Relaxed structures from a DFT study of these cases:
- a Ge dangling bond (backed by two Si and one Ge) with added H near the interface of SiO2 on relaxed Si0.5Ge0.5(001)
- a Ge dangling bond (backed by two Si and one Ge) near the interface of SiO2 on relaxed Si0.5Ge0.5(001)

They can include metastable forms and reference structures, such as a clean host or a free molecule. Learned potentials proposed many of the starting structures, and made any amorphous part.

A periodic cell (Ge47H5O72Si89, charge +1), relaxed in r2SCAN:
213
Lattice="11.1006 0 0 0 11.1006 0 0.0499 0.6202 30.3851" pbc="T T T"
O 10.472 5.543 0.123
O 10.968 0.383 0.315
O 5.374 9.2 0.404
O 3.543 10.977 0.445
Ge 6.647 1.177 0.5
Ge 1.699 7.341 0.454
Si 4.711 4.792 0.684
Si 6.63 6.312 0.715
Si 0.974 1.493 0.791
Si 9.94 10.297 0.792
Si 9.537 4.462 0.889
Si 5.869 8.314 1.692
Si 2.72 0.34 1.816
Si 2.871 5.758 1.849
Ge 5.637 2.942 1.903
Ge 0.127 8.589 1.901
Si 8.244 0.195 2.022
Ge 10.983 3.051 2.102
Si 8.209 5.667 2.306
Ge 4.247 7.193 3.215
Ge 4.139 1.603 3.284
Si 1.489 4.393 3.271
Ge 9.75 7.198 3.318
Si 6.992 9.774 3.267
Si 1.545 9.909 3.29
Ge 9.606 1.588 3.453
Si 6.95 4.18 3.527
Ge 5.543 11.189 4.632
Ge 0.05 0.14 4.684
Si 2.797 3.004 4.697
Ge 0.085 5.748 4.663
Ge 5.518 5.675 4.717
Si 2.877 8.546 4.685
Si 8.398 8.573 4.718
Si 8.327 2.938 4.915
Ge 6.981 7.149 6.033
Ge 6.951 1.456 6.147
Ge 1.441 1.574 6.09
Si 4.114 4.349 6.137
Si 9.814 4.345 6.083
Ge 1.486 7.139 6.082
Si 4.174 9.887 6.113
Si 9.742 9.904 6.123
Si 8.597 5.94 7.287
Ge 5.489 2.888 7.479
Ge 0.052 2.976 7.523
Si 2.766 5.698 7.515
Ge 5.59 8.531 7.501
Ge 0.075 8.555 7.493
Si 2.787 11.235 7.485
Si 8.354 11.207 7.528
H 7.656 4.998 8.189
Ge 4.106 1.515 8.935
Ge 9.714 1.541 8.888
Si 1.437 4.333 8.918
Ge 4.152 7.103 8.873
Ge 9.768 7.164 8.94
Si 1.458 9.895 8.918
Si 6.989 9.874 8.911
Si 6.745 4.067 9.128
Si 8.374 2.888 10.347
Si 2.781 2.97 10.305
Ge 5.497 5.697 10.343
Ge 11.107 5.652 10.307
Si 2.805 8.501 10.293
Si 8.317 8.519 10.293
Ge 0.03 11.241 10.311
Ge 5.576 11.229 10.309
Ge 6.985 1.533 11.749
Ge 1.441 1.579 11.719
Si 4.111 4.312 11.723
Si 9.69 4.301 11.711
Ge 1.435 7.064 11.683
Ge 6.972 7.094 11.694
Si 4.167 9.859 11.68
Si 9.684 9.866 11.661
Ge 11.068 8.468 13.009
Si 2.842 11.248 13.048
Ge 0.024 2.988 13.138
Ge 5.59 3.031 13.096
Si 2.747 5.631 13.121
Si 8.309 5.657 13.059
Ge 5.534 8.49 13.102
Si 8.367 11.209 13.1
Si 1.387 9.872 14.287
Ge 9.707 6.989 14.434
Si 7.017 9.819 14.448
Ge 4.247 1.558 14.454
Ge 9.697 1.563 14.501
Si 6.932 4.436 14.539
Ge 4.069 7.072 14.488
Si 1.436 4.302 14.603
Si 2.619 8.508 15.742
Si 8.315 3.024 15.829
Si 8.379 8.44 15.793
Ge 0.075 11.2 15.793
Ge 5.703 11.221 15.841
Si 2.816 2.848 15.923
Ge 0.04 5.725 15.996
Ge 5.505 5.824 15.986
Ge 3.738 10.235 16.891
Si 2 0.829 17.001
Si 10.182 9.392 16.973
Si 0.83 7.744 17.107
Si 7.124 1.549 17.175
Si 4.211 4.248 17.271
Si 6.945 7.302 17.293
Ge 9.808 4.144 17.361
H 10.805 3.072 17.82
O 8.366 0.906 18.067
O 7.62 6.176 18.242
O 6.371 8.451 18.325
H 3.929 9.846 18.349
Si 5.486 2.62 18.438
O 3.259 5.069 18.373
O 9.784 9.822 18.515
O 1.816 0.725 18.657
O 4.314 1.542 18.84
O 1.055 7.651 18.751
Si 8.791 5.456 19.091
Si 8.9 10.989 19.209
O 0.857 5.187 19.534
Si 2.874 1.541 19.581
O 2.208 2.995 19.619
Si 2.341 4.576 19.623
O 9.823 6.611 19.596
O 6.177 3.102 19.82
Si 0.322 6.687 19.83
Si 6.537 9.089 19.811
O 7.569 10.328 19.854
O 9.837 0.664 20.295
O 5.09 9.611 20.346
O 8.103 4.774 20.395
Si 6.662 4.209 20.88
O 5.536 5.369 20.909
O 7.06 7.965 20.873
O 2.952 4.99 21.049
O 3.139 1.024 21.07
O 3.866 7.409 21.091
O 0.662 7.144 21.333
Si 4.166 5.895 21.573
Si 4.295 8.892 21.575
Si 10.387 11.387 21.782
O 2.998 9.718 22.039
O 9.885 9.869 21.989
O 0.886 11.393 22.049
Si 2.484 11.245 22.248
O 6.807 3.47 22.294
Si 6.822 7.944 22.481
O 5.397 8.689 22.77
O 9.71 1.262 22.864
Si 0.519 6.894 22.921
O 6.833 6.43 23.03
O 4.18 5.79 23.186
O 10.992 5.448 23.264
O 7.982 8.681 23.283
Si 9.519 9.099 23.352
O 1.943 7.058 23.649
O 10.59 7.938 23.567
O 3.027 0.635 23.689
Si 6.486 3.048 23.815
O 5.075 2.284 23.93
Si 9.198 1.965 24.22
O 9.686 3.477 24.165
O 7.587 1.97 24.294
Si 3.19 6.324 24.355
Si 10.065 4.981 24.505
Si 7.136 5.914 24.541
O 9.591 10.039 24.626
Si 3.981 1.416 24.74
O 6.531 4.415 24.703
O 8.738 5.879 24.705
O 2.734 5.057 25.231
O 3.929 7.398 25.301
O 3.055 2.466 25.537
O 9.765 1.285 25.577
O 6.508 6.975 25.601
O 4.674 11.528 25.836
O 10.884 5.056 25.891
Si 10.137 10.844 25.872
O 0.642 10.677 26.022
Si 3.14 3.895 26.262
Si 5.172 7.573 26.321
O 5.242 9.13 26.77
O 4.591 4.162 26.923
Si 4.485 10.529 27.108
O 9.454 10.242 27.215
O 2.895 10.293 27.316
Si 1.427 10.92 27.42
O 2.138 3.884 27.506
Si 10.614 5.034 27.473
O 1.369 1.392 27.732
O 4.949 6.682 27.658
O 9.111 5.553 27.806
O 10.802 3.529 28.083
Si 5.149 5.13 28.084
O 6.701 4.703 28.247
O 0.57 6.064 28.161
Si 1.179 2.879 28.297
O 5.011 11.151 28.532
Si 10.139 9.699 28.572
O 0.604 10.158 28.591
O 10.181 8.103 28.759
Si 7.976 5.395 28.939
Si 0.164 7.052 29.377
O 4.41 4.954 29.519
O 7.454 6.798 29.618
H 7.411 2.325 29.651
O 9.316 10.336 29.807
O 1.595 2.875 29.855
O 8.585 4.448 30.129
Si 5.052 11.273 30.164
H 2.784 8.963 30.337

A periodic cell (Ge47H5O72Si89, charge -1), relaxed in r2SCAN:
213
Lattice="11.1006 0 0 0 11.1006 0 0.0499 0.6202 30.3851" pbc="T T T"
O 10.394 5.563 0.097
O 10.951 0.356 0.302
O 5.366 9.176 0.382
O 3.521 10.951 0.447
Ge 6.628 1.16 0.52
Ge 1.667 7.323 0.475
Si 4.689 4.781 0.698
Si 6.612 6.296 0.728
Si 0.959 1.464 0.791
Si 9.926 10.271 0.8
Si 9.514 4.451 0.896
Si 5.846 8.3 1.692
Si 2.7 0.316 1.828
Ge 5.612 2.928 1.916
Si 2.841 5.742 1.863
Ge 0.097 8.567 1.928
Si 8.227 0.155 2.028
Ge 10.975 3.041 2.081
Si 8.185 5.642 2.317
Ge 4.22 7.191 3.207
Ge 4.115 1.585 3.295
Si 1.452 4.38 3.293
Ge 9.721 7.171 3.347
Si 6.97 9.738 3.282
Si 1.524 9.894 3.304
Ge 9.595 1.569 3.425
Si 6.921 4.163 3.544
Ge 5.529 11.171 4.641
Ge 0.028 0.134 4.687
Si 2.774 2.994 4.706
Ge 0.028 5.708 4.707
Ge 5.478 5.676 4.712
Si 2.857 8.531 4.697
Si 8.353 8.521 4.754
Si 8.317 2.893 4.896
Ge 1.433 1.564 6.097
Si 4.103 4.335 6.142
Si 9.729 4.307 6.115
Ge 1.46 7.118 6.076
Ge 6.951 7.073 6.071
Si 4.157 9.886 6.122
Si 9.713 9.89 6.107
Ge 6.927 1.452 6.156
Si 8.264 5.598 7.413
Ge 0.073 8.57 7.444
Si 2.812 0.167 7.503
Ge 0.033 2.967 7.515
Ge 5.542 2.951 7.509
Si 2.76 5.698 7.519
Ge 5.575 8.517 7.492
Si 8.346 11.206 7.53
H 9.117 6.513 8.216
Ge 9.706 1.549 8.899
Ge 4.143 1.568 8.92
Si 1.426 4.326 8.913
Si 6.97 4.296 8.898
Ge 4.143 7.112 8.89
Si 1.455 9.903 8.886
Si 6.97 9.87 8.907
Ge 10.42 7.834 9.624
Si 2.792 2.987 10.291
Si 8.355 2.958 10.282
Ge 0.03 5.636 10.329
Ge 5.558 5.685 10.269
Si 2.772 8.504 10.291
Si 8.285 8.581 10.338
Ge 0.026 11.238 10.303
Ge 5.577 11.248 10.292
Ge 1.442 1.593 11.7
Ge 7.013 1.572 11.71
Si 4.159 4.332 11.685
Si 9.701 4.295 11.702
Ge 1.488 7.017 11.722
Ge 6.96 7.108 11.678
Si 4.167 9.863 11.658
Si 9.667 9.91 11.688
Si 8.321 5.674 13.04
Ge 11.081 8.472 12.973
Si 2.841 11.255 13.03
Ge 0.035 3 13.139
Ge 5.609 3.039 13.066
Si 2.83 5.618 13.147
Ge 5.541 8.504 13.097
Si 8.382 11.282 13.115
Si 1.388 9.875 14.275
Ge 4.254 1.573 14.429
Ge 9.723 7.007 14.419
Si 7.031 9.85 14.428
Ge 9.714 1.6 14.526
Si 6.945 4.45 14.52
Ge 4.102 7.09 14.508
Si 1.468 4.305 14.593
Si 2.626 8.518 15.737
Si 8.324 3.054 15.836
Si 8.39 8.459 15.776
Ge 0.086 11.208 15.793
Ge 5.707 11.233 15.822
Si 2.825 2.848 15.92
Ge 0.063 5.74 15.978
Ge 5.536 5.838 15.992
Ge 3.746 10.245 16.884
Si 2.011 0.829 16.999
Si 10.193 9.395 16.964
Si 0.838 7.756 17.101
Si 7.13 1.559 17.157
Si 4.226 4.256 17.258
Si 6.968 7.319 17.286
Ge 9.818 4.177 17.355
H 10.794 3.099 17.849
O 8.359 0.913 18.076
O 7.643 6.227 18.281
O 6.382 8.472 18.324
H 3.934 9.861 18.345
Si 5.502 2.633 18.421
O 3.28 5.064 18.389
O 9.788 9.823 18.515
O 1.831 0.73 18.668
O 1.07 7.664 18.756
O 4.333 1.562 18.863
Si 8.816 5.478 19.094
Si 8.908 10.993 19.197
Si 2.887 1.55 19.58
Si 2.356 4.578 19.629
O 0.878 5.201 19.56
O 9.843 6.625 19.64
O 2.208 2.998 19.651
O 6.199 3.116 19.811
Si 0.344 6.705 19.835
Si 6.553 9.098 19.806
O 7.59 10.331 19.877
O 9.852 0.668 20.288
O 8.124 4.79 20.405
O 5.108 9.62 20.359
Si 6.684 4.215 20.869
O 5.553 5.373 20.924
O 7.064 7.966 20.874
O 3.151 1.028 21.075
O 2.969 4.99 21.062
O 3.884 7.412 21.103
O 0.689 7.168 21.343
Si 4.181 5.895 21.578
Si 4.312 8.896 21.577
Si 10.401 11.391 21.768
O 3.014 9.719 22.046
O 9.892 9.877 21.99
O 0.899 11.387 22.054
Si 2.499 11.247 22.245
O 6.826 3.471 22.288
Si 6.83 7.943 22.477
O 5.41 8.693 22.779
O 9.73 1.272 22.853
Si 0.536 6.917 22.925
O 6.836 6.432 23.036
O 4.188 5.793 23.195
O 11.007 5.473 23.277
O 7.997 8.67 23.279
Si 9.526 9.11 23.351
O 10.612 7.964 23.58
O 3.04 0.635 23.69
O 1.958 7.079 23.66
Si 6.505 3.049 23.806
O 5.099 2.275 23.925
O 9.699 3.492 24.144
Si 9.221 1.976 24.207
O 7.61 1.974 24.288
Si 3.197 6.331 24.361
Si 10.076 4.992 24.508
Si 7.144 5.915 24.544
O 9.567 10.06 24.621
Si 3.996 1.42 24.738
O 6.547 4.412 24.7
O 8.746 5.887 24.703
O 2.721 5.068 25.232
O 3.941 7.398 25.311
O 3.071 2.483 25.516
O 9.799 1.3 25.562
O 6.516 6.973 25.606
O 4.683 11.537 25.841
O 10.881 5.049 25.9
Si 10.141 10.852 25.864
O 0.644 10.651 25.996
Si 3.137 3.905 26.261
Si 5.183 7.575 26.332
O 5.257 9.137 26.763
O 4.585 4.186 26.915
Si 4.49 10.53 27.111
O 9.458 10.266 27.21
O 2.898 10.275 27.281
Si 1.431 10.905 27.395
O 2.132 3.869 27.498
Si 10.602 5.013 27.485
O 1.376 1.383 27.674
O 4.957 6.69 27.667
O 9.096 5.524 27.803
O 10.797 3.497 28.067
Si 5.144 5.134 28.097
O 6.691 4.692 28.24
O 0.56 6.031 28.179
Si 1.177 2.852 28.286
O 4.991 11.152 28.534
Si 10.145 9.695 28.561
O 0.609 10.16 28.572
O 10.197 8.095 28.689
Si 7.964 5.377 28.95
Si 0.147 7.046 29.379
O 4.393 4.952 29.517
O 7.436 6.778 29.618
H 7.382 2.289 29.654
O 1.594 2.819 29.835
O 9.32 10.303 29.8
O 8.571 4.421 30.127
Si 5.037 11.261 30.18
H 2.745 8.939 30.326

A periodic cell (Ge47H5O72Si89, charge +1), relaxed in HSE06:
213
Lattice="11.1006 0 0 0 11.1006 0 0.0499 0.6202 30.3851" pbc="T T T"
O 10.425 5.57 0.152
O 10.944 0.366 0.345
O 5.369 9.193 0.416
Ge 6.638 1.167 0.511
Ge 1.677 7.331 0.478
O 3.538 10.963 0.46
Si 4.69 4.8 0.712
Si 6.611 6.308 0.748
Si 0.956 1.479 0.781
Si 9.924 10.277 0.812
Si 9.511 4.466 0.909
Si 5.849 8.312 1.708
Si 2.704 0.337 1.815
Ge 5.627 2.939 1.907
Si 2.843 5.755 1.878
Ge 0.109 8.575 1.929
Si 8.226 0.175 2.038
Ge 10.972 3.047 2.094
Si 8.188 5.661 2.332
Ge 4.222 7.202 3.221
Ge 4.12 1.608 3.282
Si 1.446 4.395 3.292
Ge 9.726 7.193 3.346
Si 6.975 9.758 3.289
Si 1.53 9.912 3.298
Ge 9.594 1.582 3.446
Si 6.927 4.173 3.542
Ge 5.523 11.189 4.627
Ge 0.032 0.136 4.688
Si 2.764 3.003 4.685
Ge 0.031 5.73 4.706
Ge 5.5 5.69 4.715
Si 2.856 8.55 4.693
Si 8.371 8.555 4.749
Si 8.323 2.931 4.912
Ge 6.938 1.46 6.133
Ge 1.427 1.574 6.087
Si 4.075 4.359 6.103
Si 9.735 4.353 6.137
Ge 1.456 7.141 6.083
Ge 6.976 7.116 6.066
Si 4.156 9.899 6.11
Si 9.725 9.901 6.128
Ge 5.479 2.924 7.434
Ge 0.048 2.994 7.511
Si 2.755 5.71 7.506
Si 8.377 5.755 7.459
Ge 0.04 8.535 7.506
Ge 5.579 8.541 7.481
Si 8.336 11.207 7.525
Si 2.787 11.25 7.488
Si 6.757 4.541 8.647
Ge 4.126 1.549 8.918
Ge 9.769 1.499 8.864
Si 1.439 4.339 8.911
Ge 4.123 7.146 8.859
Ge 9.709 7.122 8.911
Si 1.457 9.885 8.904
Si 6.989 9.864 8.905
H 7.628 3.636 9.642
Si 2.792 2.982 10.291
Ge 0.016 5.675 10.286
Ge 5.507 5.748 10.284
Si 2.799 8.524 10.291
Si 8.331 8.521 10.286
Ge 0.065 11.221 10.319
Ge 5.586 11.236 10.284
Si 8.6 2.722 10.525
Ge 1.469 1.581 11.715
Si 4.154 4.325 11.67
Ge 1.45 7.069 11.674
Ge 6.983 7.103 11.679
Si 4.183 9.869 11.669
Si 9.698 9.861 11.655
Ge 6.984 1.506 11.769
Si 9.773 4.329 11.757
Ge 11.084 8.469 13.005
Si 2.865 11.25 13.043
Ge 5.61 3.051 13.078
Si 2.787 5.635 13.089
Si 8.319 5.66 13.05
Ge 5.548 8.494 13.094
Si 8.393 11.196 13.105
Ge 0.077 2.982 13.166
Si 1.406 9.875 14.279
Ge 4.27 1.568 14.437
Ge 9.722 6.992 14.426
Si 7.037 9.814 14.445
Ge 9.714 1.564 14.501
Si 6.954 4.438 14.532
Ge 4.081 7.079 14.48
Si 1.486 4.318 14.598
Si 2.629 8.514 15.737
Si 8.335 3.027 15.824
Si 8.398 8.44 15.789
Ge 0.1 11.204 15.78
Ge 5.728 11.233 15.823
Si 2.849 2.855 15.909
Ge 0.062 5.73 15.981
Ge 5.525 5.827 15.97
Ge 3.76 10.247 16.869
Si 2.027 0.841 16.979
Si 10.2 9.402 16.962
Si 0.838 7.751 17.103
Si 7.14 1.557 17.172
Ge 9.839 4.141 17.347
Si 4.235 4.251 17.259
Si 6.968 7.296 17.282
H 10.831 3.062 17.802
O 8.367 0.916 18.077
O 7.654 6.165 18.213
O 3.278 5.071 18.35
O 6.389 8.435 18.316
H 3.954 9.861 18.329
Si 5.497 2.623 18.428
O 9.8 9.844 18.496
O 1.834 0.742 18.632
O 1.05 7.652 18.746
O 4.324 1.544 18.813
Si 8.807 5.443 19.079
Si 8.91 10.993 19.206
O 0.879 5.189 19.509
Si 2.89 1.55 19.561
O 2.233 3.006 19.601
Si 2.363 4.584 19.602
O 9.835 6.59 19.598
O 6.17 3.1 19.817
Si 0.332 6.679 19.825
Si 6.549 9.079 19.798
O 7.586 10.31 19.838
O 9.838 0.662 20.301
O 5.1 9.605 20.318
O 8.104 4.756 20.368
Si 6.668 4.199 20.874
O 5.547 5.36 20.923
O 7.058 7.961 20.867
O 3.152 1.036 21.049
O 2.97 5.005 21.023
O 3.893 7.416 21.096
O 0.665 7.121 21.331
Si 4.177 5.899 21.573
Si 4.311 8.905 21.558
Si 10.406 11.4 21.785
O 3.015 9.736 22.013
O 9.918 9.884 22.009
O 0.906 11.415 22.03
Si 2.502 11.261 22.23
O 6.827 3.458 22.283
Si 6.822 7.96 22.474
O 5.411 8.727 22.754
O 9.736 1.272 22.871
Si 0.517 6.887 22.921
O 6.813 6.455 23.038
O 4.161 5.787 23.181
O 10.989 5.446 23.275
O 7.992 8.694 23.254
Si 9.527 9.101 23.352
O 10.586 7.931 23.555
O 3.042 0.643 23.672
O 1.935 7.056 23.655
Si 6.502 3.043 23.805
O 5.11 2.249 23.919
Si 9.227 1.965 24.232
O 9.746 3.465 24.209
O 7.619 1.992 24.295
Si 3.182 6.324 24.356
Si 10.067 4.986 24.519
Si 7.12 5.913 24.536
O 9.573 10.01 24.646
Si 3.998 1.411 24.732
O 6.51 4.416 24.68
O 8.719 5.853 24.685
O 2.735 5.062 25.238
O 3.932 7.396 25.294
O 3.087 2.481 25.514
O 9.771 1.258 25.581
O 6.502 6.966 25.606
O 4.663 11.522 25.841
O 10.861 5.112 25.911
Si 10.127 10.818 25.883
O 0.628 10.63 26.025
Si 3.138 3.896 26.264
Si 5.167 7.572 26.321
O 5.233 9.128 26.766
O 4.57 4.171 26.955
Si 4.476 10.523 27.112
O 9.443 10.239 27.233
O 2.887 10.288 27.317
Si 1.414 10.901 27.415
O 2.112 3.86 27.484
Si 10.588 5.033 27.489
O 1.342 1.377 27.691
O 4.941 6.688 27.658
O 9.088 5.546 27.834
O 10.776 3.511 28.051
Si 5.13 5.144 28.108
O 0.549 6.031 28.208
Si 1.149 2.856 28.268
O 6.676 4.706 28.277
O 4.998 11.137 28.54
Si 10.136 9.693 28.582
O 0.597 10.157 28.599
O 10.186 8.098 28.748
Si 7.953 5.394 28.967
Si 0.142 7.044 29.4
O 4.388 4.991 29.541
H 7.414 2.311 29.666
O 7.429 6.79 29.651
O 1.556 2.838 29.826
O 9.315 10.312 29.824
O 8.564 4.447 30.152
Si 5.043 11.261 30.172
H 2.764 8.948 30.353

A periodic cell (Ge47H5O72Si89, charge +1), relaxed in HSE06:
213
Lattice="11.1006 0 0 0 11.1006 0 0.0499 0.6202 30.3851" pbc="T T T"
O 10.441 5.554 0.151
O 10.955 0.354 0.348
O 5.38 9.181 0.415
Ge 6.66 1.146 0.509
Ge 1.695 7.314 0.476
O 3.552 10.954 0.454
Si 4.705 4.786 0.711
Si 6.624 6.295 0.749
Si 0.968 1.467 0.781
Si 9.937 10.262 0.813
Si 9.527 4.449 0.905
Si 5.861 8.299 1.708
Si 2.719 0.326 1.81
Ge 5.652 2.924 1.898
Si 2.861 5.74 1.882
Ge 0.125 8.558 1.923
Si 8.239 0.152 2.043
Ge 10.991 3.036 2.098
Si 8.201 5.639 2.328
Ge 4.24 7.185 3.226
Ge 4.146 1.592 3.27
Si 1.471 4.378 3.301
Ge 9.745 7.167 3.334
Si 6.99 9.734 3.295
Si 1.547 9.896 3.29
Ge 9.605 1.57 3.442
Si 6.939 4.159 3.545
Ge 5.536 11.173 4.626
Ge 0.046 0.121 4.673
Si 2.819 2.998 4.685
Ge 0.045 5.715 4.707
Ge 5.516 5.675 4.727
Si 2.869 8.536 4.692
Si 8.377 8.501 4.745
Si 8.337 2.915 4.912
Ge 1.478 1.548 6.05
Ge 6.929 1.464 6.131
Si 4.122 4.336 6.138
Si 9.732 4.354 6.138
Ge 1.474 7.122 6.083
Ge 7.002 7.069 6.099
Si 4.173 9.88 6.11
Si 9.746 9.853 6.094
Ge 0.118 3.015 7.445
Ge 5.544 2.943 7.502
Si 2.774 5.697 7.51
Si 8.362 5.693 7.519
Ge 0.052 8.514 7.505
Ge 5.591 8.518 7.481
Si 8.308 11.138 7.459
Si 2.807 11.235 7.486
Ge 9.984 1.284 8.611
Ge 4.132 1.55 8.907
Si 1.446 4.342 8.926
Si 6.945 4.357 8.873
Ge 4.155 7.112 8.872
Ge 9.705 7.114 8.901
Si 1.488 9.851 8.896
Si 6.982 9.853 8.916
H 9.12 2.271 9.651
Si 2.804 2.985 10.292
Ge 5.543 5.71 10.28
Ge 11.103 5.684 10.289
Si 2.823 8.499 10.292
Si 8.326 8.51 10.286
Ge 0.105 11.182 10.333
Ge 5.573 11.245 10.285
Si 8.162 3.163 10.495
Si 9.673 9.872 11.648
Ge 1.455 1.612 11.711
Si 4.144 4.349 11.678
Ge 1.438 7.08 11.676
Ge 6.954 7.119 11.688
Si 4.168 9.882 11.67
Ge 6.949 1.553 11.753
Si 9.716 4.378 11.758
Ge 11.069 8.489 13.002
Si 2.844 11.268 13.041
Ge 0.026 3.005 13.142
Ge 5.571 3.065 13.099
Si 2.768 5.651 13.093
Si 8.301 5.712 13.078
Ge 5.53 8.518 13.1
Si 8.378 11.245 13.076
Si 1.39 9.891 14.278
Ge 9.708 7.033 14.444
Si 7.024 9.854 14.426
Ge 4.238 1.583 14.452
Ge 9.696 1.582 14.499
Si 6.936 4.457 14.536
Ge 4.066 7.095 14.484
Si 1.452 4.332 14.583
Si 2.611 8.529 15.738
Si 8.317 3.044 15.825
Si 8.377 8.485 15.788
Ge 0.083 11.22 15.778
Ge 5.71 11.252 15.823
Si 2.813 2.875 15.912
Ge 0.045 5.75 15.981
Ge 5.508 5.844 15.977
Ge 3.743 10.262 16.871
Si 2.006 0.856 16.982
Si 10.184 9.423 16.967
Si 0.821 7.767 17.107
Si 7.125 1.573 17.174
Ge 9.824 4.159 17.345
Si 4.212 4.264 17.258
Si 6.951 7.322 17.278
H 10.819 3.082 17.798
O 8.35 0.933 18.084
O 7.654 6.198 18.204
O 6.37 8.455 18.317
H 3.937 9.874 18.33
Si 5.476 2.635 18.425
O 3.264 5.08 18.36
O 9.79 9.865 18.502
O 1.814 0.754 18.634
O 1.036 7.663 18.749
O 4.305 1.554 18.808
Si 8.795 5.462 19.075
Si 8.896 11.01 19.212
O 0.866 5.198 19.514
Si 2.874 1.557 19.564
O 2.218 3.013 19.612
Si 2.348 4.592 19.61
O 9.824 6.601 19.609
O 6.145 3.11 19.816
Si 0.321 6.689 19.83
Si 6.535 9.093 19.801
O 7.572 10.324 19.843
O 9.823 0.675 20.31
O 5.087 9.617 20.325
O 8.084 4.768 20.356
Si 6.653 4.207 20.871
O 5.534 5.368 20.928
O 7.046 7.971 20.864
O 3.144 1.037 21.048
O 2.955 5.013 21.032
O 3.88 7.423 21.096
O 0.663 7.129 21.335
Si 4.164 5.907 21.576
Si 4.3 8.911 21.562
Si 10.398 11.404 21.788
O 3.004 9.739 22.019
O 9.917 9.885 22.007
O 0.899 11.424 22.031
Si 2.494 11.265 22.232
O 6.825 3.462 22.276
Si 6.814 7.966 22.472
O 5.401 8.726 22.756
O 9.729 1.269 22.88
Si 0.51 6.888 22.922
O 6.815 6.459 23.032
O 4.154 5.798 23.184
O 10.985 5.444 23.269
O 7.983 8.705 23.25
Si 9.52 9.103 23.35
O 10.572 7.927 23.554
O 3.037 0.647 23.673
O 1.925 7.059 23.665
Si 6.498 3.046 23.798
O 5.108 2.248 23.91
Si 9.222 1.964 24.241
O 9.752 3.459 24.218
O 7.615 1.999 24.297
Si 3.175 6.327 24.362
Si 10.067 4.983 24.517
Si 7.118 5.913 24.529
O 9.571 10.009 24.645
Si 3.999 1.412 24.729
O 6.501 4.42 24.671
O 8.716 5.846 24.683
O 2.733 5.061 25.241
O 3.926 7.395 25.304
O 3.093 2.482 25.515
O 9.759 1.252 25.59
O 6.5 6.967 25.599
O 4.667 11.522 25.836
O 10.867 5.117 25.906
Si 10.125 10.813 25.884
O 0.628 10.63 26.021
Si 3.145 3.897 26.265
Si 5.169 7.57 26.321
O 5.239 9.127 26.761
O 4.579 4.175 26.95
Si 4.481 10.521 27.107
O 9.448 10.224 27.233
O 2.892 10.287 27.31
Si 1.419 10.898 27.409
O 2.124 3.856 27.489
Si 10.597 5.03 27.483
O 1.348 1.374 27.688
O 4.954 6.687 27.661
O 9.097 5.542 27.83
O 10.785 3.507 28.042
Si 5.141 5.141 28.107
O 0.561 6.025 28.204
Si 1.156 2.852 28.266
O 6.686 4.699 28.276
O 5.006 11.129 28.536
Si 10.145 9.682 28.582
O 0.605 10.152 28.594
O 10.199 8.088 28.754
Si 7.965 5.384 28.965
Si 0.156 7.033 29.401
O 4.399 4.985 29.539
H 7.447 2.282 29.666
O 7.443 6.779 29.652
O 1.558 2.83 29.825
O 9.325 10.303 29.824
O 8.582 4.432 30.143
Si 5.056 11.248 30.168
H 2.782 8.932 30.351
